Relaxed crystal structures

Co8NbRh15S32 (Cm), relaxed in r2SCAN:
{"group": "Cm", "cell": {"a": 13.815, "b": 13.943, "c": 9.831, "beta": 90.56}, "sites": [["Co", "2a", 0, 0, 0], ["Co", "2a", 0.241, 0, 0.7625], ["Co", "2a", 0.4927, 0, 0.0152], ["Co", "2a", 0.7422, 0, 0.7691], ["Co", "4b", 0.2414, 0.2386, 0.5213], ["Co", "4b", 0.4945, 0.2477, 0.2663], ["Rh", "2a", 0.1119, 0, 0.3854], ["Rh", "2a", 0.3655, 0, 0.3896], ["Rh", "2a", 0.6222, 0, 0.3935], ["Rh", "4b", 0.1179, 0.2502, 0.8883], ["Rh", "4b", 0.2421, 0.1246, 0.1387], ["Rh", "4b", 0.2462, 0.3765, 0.1465], ["Rh", "4b", 0.368, 0.2496, 0.8916], ["Rh", "4b", 0.49, 0.3752, 0.6367], ["Rh", "4b", 0.4924, 0.1252, 0.6405], ["Nb", "2a", 0.8369, 0, 0.3628], ["S", "2a", 0.1059, 0, 0.6265], ["S", "2a", 0.1254, 0, 0.1457], ["S", "2a", 0.3582, 0, 0.1484], ["S", "2a", 0.375, 0, 0.6304], ["S", "2a", 0.6079, 0, 0.635], ["S", "2a", 0.6279, 0, 0.1522], ["S", "2a", 0.8651, 0, 0.1267], ["S", "2a", 0.8698, 0, 0.6247], ["S", "4b", 0.1068, 0.248, 0.6477], ["S", "4b", 0.1282, 0.252, 0.1313], ["S", "4b", 0.2333, 0.3676, 0.3907], ["S", "4b", 0.2372, 0.1136, 0.3781], ["S", "4b", 0.2423, 0.1336, 0.8971], ["S", "4b", 0.2429, 0.366, 0.9032], ["S", "4b", 0.36, 0.2483, 0.1329], ["S", "4b", 0.3751, 0.2505, 0.6516], ["S", "4b", 0.4847, 0.3835, 0.3942], ["S", "4b", 0.4932, 0.1141, 0.4], ["S", "4b", 0.4927, 0.1336, 0.8809], ["S", "4b", 0.4928, 0.3651, 0.8765]]}

Co8Rh15MoS32 (R-3m), relaxed in r2SCAN:
{"group": "R-3m", "cell": {"a": 13.948, "c": 16.959}, "sites": [["Co", "6c", 0, 0, 0.1253], ["Co", "18h", 0.1643, 0.8357, 0.2089], ["Rh", "9d", 0.5, 0, 0.5], ["Rh", "18f", 0.2497, 0, 0], ["Rh", "18h", 0.0835, 0.9165, 0.6658], ["Mo", "3b", 0, 0, 0.5], ["S", "6c", 0, 0, 0.2601], ["S", "18h", 0.0811, 0.9189, 0.4123], ["S", "18h", 0.0893, 0.9107, 0.9196], ["S", "18h", 0.1661, 0.8339, 0.0747], ["S", "36i", 0.0133, 0.2559, 0.7464]]}

Co8Rh15ZrS32 (Cm), relaxed in r2SCAN:
{"group": "Cm", "cell": {"a": 13.892, "b": 13.994, "c": 9.84, "beta": 90.75}, "sites": [["Co", "2a", 0, 0, 0], ["Co", "2a", 0.2429, 0, 0.7583], ["Co", "2a", 0.4947, 0, 0.0084], ["Co", "2a", 0.7443, 0, 0.7657], ["Co", "4b", 0.2412, 0.2401, 0.5158], ["Co", "4b", 0.4975, 0.2464, 0.2567], ["Rh", "2a", 0.1183, 0, 0.3804], ["Rh", "2a", 0.3703, 0, 0.3841], ["Rh", "2a", 0.622, 0, 0.3864], ["Rh", "4b", 0.119, 0.249, 0.8835], ["Rh", "4b", 0.2463, 0.125, 0.1336], ["Rh", "4b", 0.2461, 0.3749, 0.1363], ["Rh", "4b", 0.3701, 0.2502, 0.8834], ["Rh", "4b", 0.4919, 0.3751, 0.631], ["Rh", "4b", 0.4945, 0.1247, 0.6343], ["Zr", "2a", 0.8513, 0, 0.361], ["S", "2a", 0.1073, 0, 0.6213], ["S", "2a", 0.1323, 0, 0.1389], ["S", "2a", 0.3616, 0, 0.1427], ["S", "2a", 0.3785, 0, 0.6254], ["S", "2a", 0.6104, 0, 0.628], ["S", "2a", 0.6299, 0, 0.1444], ["S", "2a", 0.863, 0, 0.112], ["S", "2a", 0.8743, 0, 0.6292], ["S", "4b", 0.1075, 0.2479, 0.6442], ["S", "4b", 0.1306, 0.2501, 0.1237], ["S", "4b", 0.2338, 0.3688, 0.3794], ["S", "4b", 0.244, 0.1129, 0.3741], ["S", "4b", 0.2445, 0.134, 0.8924], ["S", "4b", 0.2444, 0.3648, 0.8958], ["S", "4b", 0.3622, 0.2497, 0.124], ["S", "4b", 0.378, 0.2487, 0.643], ["S", "4b", 0.4946, 0.1345, 0.8749], ["S", "4b", 0.4947, 0.3666, 0.87], ["S", "4b", 0.4963, 0.114, 0.3935], ["S", "4b", 0.4959, 0.3795, 0.3866]]}

NiCo8Rh15S32 (C2/m), relaxed in HSE06:
{"group": "C2/m", "cell": {"a": 13.943, "b": 13.98, "c": 9.918, "beta": 90.1}, "sites": [["Ni", "2a", 0, 0, 0], ["Co", "4i", 0.1247, 0, 0.6211], ["Co", "4i", 0.3746, 0, 0.3749], ["Co", "8j", 0.1246, 0.2495, 0.8754], ["Rh", "2b", 0, 0.5, 0], ["Rh", "4f", 0.25, 0.25, 0.5], ["Rh", "4h", 0, 0.2503, 0.5], ["Rh", "4i", 0.2481, 0, 0.9997], ["Rh", "8j", 0.1238, 0.1247, 0.2496], ["Rh", "8j", 0.1252, 0.3752, 0.2499], ["S", "4i", 0.0105, 0, 0.2442], ["S", "4i", 0.2371, 0, 0.2371], ["S", "4i", 0.2611, 0, 0.762], ["S", "4i", 0.4882, 0, 0.7626], ["S", "8j", 0.0116, 0.2504, 0.2627], ["S", "8j", 0.121, 0.1116, 0.013], ["S", "8j", 0.1251, 0.1373, 0.4861], ["S", "8j", 0.1252, 0.3634, 0.4872], ["S", "8j", 0.1259, 0.3871, 0.0124], ["S", "8j", 0.2383, 0.2499, 0.2618]]}

Co8Rh15WS32 (R-3m), relaxed in r2SCAN:
{"group": "R-3m", "cell": {"a": 13.942, "c": 16.936}, "sites": [["Co", "6c", 0, 0, 0.1254], ["Co", "18h", 0.164, 0.836, 0.2089], ["Rh", "9d", 0.5, 0, 0.5], ["Rh", "18f", 0.2497, 0, 0], ["Rh", "18h", 0.0834, 0.9166, 0.6654], ["W", "3b", 0, 0, 0.5], ["S", "6c", 0, 0, 0.2602], ["S", "18h", 0.0808, 0.9192, 0.4138], ["S", "18h", 0.0892, 0.9108, 0.9195], ["S", "18h", 0.166, 0.834, 0.075], ["S", "36i", 0.0132, 0.2557, 0.7463]]}

Co8MnRh15S32 (R-3m), relaxed in r2SCAN:
{"group": "R-3m", "cell": {"a": 13.92, "c": 16.946}, "sites": [["Co", "6c", 0, 0, 0.3745], ["Co", "18h", 0.1653, 0.8347, 0.709], ["Mn", "3a", 0, 0, 0], ["Rh", "9e", 0.5, 0, 0], ["Rh", "18g", 0.2498, 0, 0.5], ["Rh", "18h", 0.0834, 0.9166, 0.1654], ["S", "6c", 0, 0, 0.2398], ["S", "18h", 0.0797, 0.9203, 0.9136], ["S", "18h", 0.0892, 0.9108, 0.4195], ["S", "18h", 0.1662, 0.8338, 0.5748], ["S", "36i", 0.0126, 0.2555, 0.2463]]}

Co8Rh15TiS32 (R3m), relaxed in r2SCAN:
{"group": "R3m", "cell": {"a": 13.949, "c": 16.845}, "sites": [["Co", "3a", 0, 0, 0], ["Co", "3a", 0, 0, 0.2517], ["Co", "9b", 0.1608, 0.8392, 0.3341], ["Co", "9b", 0.1675, 0.8325, 0.5818], ["Rh", "9b", 0.0829, 0.9171, 0.7883], ["Rh", "9b", 0.1666, 0.8334, 0.959], ["Rh", "9b", 0.2504, 0.7496, 0.1292], ["Rh", "18c", 0.0839, 0.4169, 0.7922], ["Ti", "3a", 0, 0, 0.6494], ["S", "3a", 0, 0, 0.3877], ["S", "3a", 0, 0, 0.8645], ["S", "9b", 0.0771, 0.9229, 0.5448], ["S", "9b", 0.089, 0.911, 0.0453], ["S", "9b", 0.1658, 0.8342, 0.2008], ["S", "9b", 0.1677, 0.8323, 0.7162], ["S", "9b", 0.2442, 0.7558, 0.8731], ["S", "9b", 0.2482, 0.7518, 0.3802], ["S", "18c", 0.0129, 0.2545, 0.8714], ["S", "18c", 0.092, 0.4113, 0.0468]]}
